Relaxed structures: Ibam SiSe2(110) on P4/nmm Ba2OTe(001)

4 cells of SiSe2(110) on 5 of Ba2OTe(001), with [001] along [120]; the film is strained by −0.8% and −3.7% in the plane and +0.8% along its normal. The learned potential PET-MAD placed the film on the substrate, for up to three pairs of terminations. DFT then relaxed up to 6 Å on each side of the interface, with the rest of the substrate held and the rest of the film rigid, and the same atoms of each slab alone.

The interface (40 Ba, 20 O, 64 Se, 32 Si and 20 Te atoms), relaxed in r2SCAN+rVV10:
176
Lattice="5.0417 10.0835 0 -10.0835 5.0417 0 0 0 51.84" pbc="T T F"
Ba -5.038 2.524 6.679
Ba 0.003 2.524 6.679
Ba -5.038 7.565 6.679
Ba 0.003 7.565 6.679
Ba -5.038 12.607 6.679
Te -7.561 5.045 7.001
Te -2.519 5.045 7.001
Te 2.523 5.045 7.001
Te -2.519 10.087 7.001
Te 2.523 10.087 7.001
O -5.037 2.526 9.059
O 0.005 2.526 9.059
O -5.037 7.567 9.059
O 0.005 7.567 9.059
O -5.037 12.609 9.059
Ba -2.528 2.521 9.961
Ba -5.048 5.042 9.965
Ba -0.006 5.042 9.965
Ba -7.57 7.563 9.961
Ba -2.528 7.563 9.961
Ba 2.514 7.563 9.961
Ba -5.048 10.083 9.965
Ba -0.006 10.083 9.965
Ba 5.036 10.083 9.965
Ba -2.528 12.605 9.961
O -7.563 5.042 10.841
O -2.521 5.042 10.841
O 2.521 5.042 10.841
O -2.521 10.084 10.841
O 2.521 10.084 10.841
Te -5.042 2.521 12.926
Te 0 2.521 12.926
Te -5.042 7.563 12.926
Te 0 7.563 12.926
Te -5.042 12.604 12.926
Ba -7.563 5.042 13.28
Ba -2.521 5.042 13.28
Ba 2.521 5.042 13.28
Ba -2.521 10.084 13.28
Ba 2.521 10.084 13.28
Ba -5.042 2.521 16.595
Ba 0 2.521 16.595
Ba -5.042 7.563 16.595
Ba 0 7.563 16.595
Ba -5.042 12.604 16.595
Te -7.563 5.042 16.949
Te -2.521 5.042 16.949
Te 2.521 5.042 16.949
Te -2.521 10.084 16.949
Te 2.521 10.084 16.949
O -5.042 2.521 19.033
O 0 2.521 19.033
O -5.042 7.563 19.033
O 0 7.563 19.033
O -5.042 12.604 19.033
Ba 0.001 0.002 19.901
Ba -2.519 2.523 19.946
Ba -5.036 5.041 19.909
Ba -0.008 5.041 19.948
Ba -7.564 7.576 19.942
Ba -2.522 7.578 19.942
Ba 2.519 7.556 19.934
Ba -2.515 12.584 19.915
Ba -5.045 10.082 19.968
Ba 0.01 10.085 19.953
O -7.558 5.042 20.795
O -2.522 5.068 20.845
O 2.535 10.077 20.832
O 2.512 5.05 20.875
O -2.519 10.079 20.875
Te -5.029 2.528 22.824
Te -5.015 12.606 22.843
Te -0.022 2.533 22.891
Te -5.058 7.593 22.922
Te 0.022 7.6 22.931
Ba -7.558 4.982 23.167
Ba -2.571 5.051 23.236
Ba 2.591 10.071 23.227
Ba 2.478 5.035 23.273
Ba -2.5 10.085 23.276
Se -5.182 10.857 25.985
Se -7.368 6.52 26.131
Se 1.037 11.256 26.22
Se -0.941 5.946 26.29
Se 4.539 9.586 27.022
Se -2.41 13.068 27.267
Si -4.627 12.564 27.382
Se -4.211 4.61 27.51
Si -8.402 5.043 27.494
Se -1.838 9.404 27.534
Se 2.054 4.542 27.926
Si -3.503 2.508 27.987
Si -2.009 4.914 28.024
Si -0.775 7.443 27.992
Si 0.289 10.068 27.999
Si -5.792 10.034 28.057
Si -7.109 7.52 28.157
Se -1.291 2.802 28.443
Se 1.356 8.101 28.417
Se -4.954 8.004 28.677
Se -5.2 11.727 29.44
Se -8.103 6.028 29.547
Se 0.501 11.54 29.719
Se -1.661 6.331 29.767
Se -4.761 4.717 31.357
Se 1.541 4.717 31.357
Se -2.24 9.759 31.357
Se 4.062 9.759 31.357
Se -1.552 3.1 32.645
Se -5.333 8.142 32.645
Se 0.969 8.142 32.645
Se -2.812 13.184 32.645
Si -0.642 1.077 33.111
Si -5.693 3.61 33.106
Si 0.609 3.61 33.106
Si -4.423 6.119 33.111
Si 1.879 6.119 33.111
Si -3.172 8.651 33.106
Si 3.13 8.651 33.106
Si -1.902 11.161 33.111
Se -8.565 6.631 33.576
Se -2.263 6.631 33.576
Se -6.044 11.672 33.576
Se 0.258 11.672 33.576
Se -5.351 5.01 34.86
Se 0.952 5.01 34.86
Se -2.83 10.051 34.86
Se 3.473 10.051 34.86
Se -1.941 3.307 36.495
Se -5.722 8.349 36.495
Se 0.58 8.349 36.495
Se -3.201 13.39 36.495
Se -8.815 6.732 37.783
Se -2.513 6.732 37.783
Se -6.294 11.774 37.783
Se 0.008 11.774 37.783
Si -2.873 2.2 38.244
Si -7.905 4.709 38.248
Si -1.603 4.709 38.248
Si -6.654 7.241 38.244
Si -0.352 7.241 38.244
Si -5.384 9.751 38.248
Si 0.918 9.751 38.248
Si -4.134 12.283 38.244
Se -5.745 5.221 38.713
Se 0.557 5.221 38.713
Se -3.224 10.262 38.713
Se 3.078 10.262 38.713
Se -2.53 3.599 39.998
Se -6.312 8.641 39.998
Se -0.009 8.641 39.998
Se -3.791 13.683 39.998
Se 0.772 1.962 41.604
Se -3.009 7.003 41.604
Se 3.293 7.003 41.604
Se -0.488 12.045 41.604
Se -6.104 5.405 42.961
Se 0.198 5.405 42.961
Se -3.584 10.447 42.961
Se 2.719 10.447 42.961
Si -0.143 0.845 43.354
Si -5.188 3.367 43.351
Si 1.114 3.367 43.351
Si -3.925 5.887 43.354
Si 2.378 5.887 43.354
Si -2.667 8.408 43.351
Si 3.635 8.408 43.351
Si -1.404 10.928 43.354
Se -3.011 3.855 43.767
Se -6.792 8.897 43.767
Se -0.49 8.897 43.767
Se -4.271 13.939 43.767
Se 0.206 2.247 45.099
Se -3.575 7.289 45.099
Se 2.727 7.289 45.099
Se -1.054 12.331 45.099

The strained slab of Ibam SiSe2(110) alone (64 Se and 32 Si atoms), relaxed in r2SCAN+rVV10:
96
Lattice="5.0417 10.0835 0 -10.0835 5.0417 0 0 0 32" pbc="T T F"
Se -7.485 6.106 6.585
Se -1.183 6.097 6.584
Se -4.972 11.131 6.584
Se 1.329 11.141 6.581
Se -4.276 4.494 7.907
Se 2.024 4.493 7.917
Se -1.756 9.532 7.909
Se 4.549 9.532 7.895
Si -3.364 2.458 8.328
Si -8.402 4.981 8.325
Si -2.099 4.982 8.33
Si -7.146 7.5 8.339
Si -0.84 7.498 8.332
Si -5.884 10.025 8.339
Si 0.419 10.025 8.33
Si -4.622 12.539 8.324
Se -1.181 2.942 8.724
Se -4.965 7.987 8.743
Se 1.342 7.987 8.727
Se -2.438 13.026 8.716
Se -8.067 6.378 10.085
Se -1.756 6.382 10.085
Se -5.539 11.435 10.085
Se 0.758 11.43 10.083
Se -4.741 4.743 11.682
Se 1.561 4.743 11.682
Se -2.22 9.784 11.682
Se 4.082 9.784 11.682
Se -1.531 3.126 12.97
Se -5.313 8.168 12.97
Se 0.989 8.168 12.97
Se -2.792 13.209 12.97
Si -0.621 1.103 13.435
Si -5.673 3.635 13.431
Si 0.629 3.635 13.431
Si -4.403 6.145 13.435
Si 1.899 6.145 13.435
Si -3.152 8.677 13.431
Si 3.15 8.677 13.431
Si -1.882 11.186 13.435
Se -8.545 6.656 13.9
Se -2.243 6.656 13.9
Se -6.024 11.698 13.9
Se 0.278 11.698 13.9
Se -5.33 5.035 15.185
Se 0.972 5.035 15.185
Se -2.809 10.077 15.185
Se 3.493 10.077 15.185
Se -1.921 3.333 16.819
Se -5.702 8.374 16.819
Se 0.6 8.374 16.819
Se -3.181 13.416 16.819
Se -8.795 6.758 18.107
Se -2.493 6.758 18.107
Se -6.274 11.799 18.107
Se 0.028 11.799 18.107
Si -2.853 2.225 18.568
Si -7.885 4.734 18.573
Si -1.583 4.734 18.573
Si -6.634 7.267 18.568
Si -0.332 7.267 18.568
Si -5.364 9.776 18.573
Si 0.938 9.776 18.573
Si -4.113 12.309 18.568
Se -5.725 5.246 19.038
Se 0.578 5.246 19.038
Se -3.204 10.288 19.038
Se 3.098 10.288 19.038
Se -2.51 3.625 20.322
Se -6.291 8.667 20.322
Se 0.011 8.667 20.322
Se -3.771 13.709 20.322
Se 0.792 1.987 21.929
Se -2.989 7.029 21.929
Se 3.313 7.029 21.929
Se -0.468 12.071 21.929
Se -6.084 5.431 23.286
Se 0.218 5.431 23.286
Se -3.563 10.473 23.286
Se 2.739 10.473 23.286
Si -0.123 0.871 23.678
Si -5.168 3.392 23.675
Si 1.135 3.392 23.675
Si -3.904 5.912 23.678
Si 2.398 5.912 23.678
Si -2.647 8.434 23.675
Si 3.655 8.434 23.675
Si -1.383 10.954 23.678
Se -2.991 3.881 24.092
Se -6.772 8.923 24.092
Se -0.47 8.923 24.092
Se -4.251 13.964 24.092
Se 0.226 2.273 25.423
Se -3.555 7.314 25.423
Se 2.747 7.314 25.423
Se -1.034 12.356 25.423
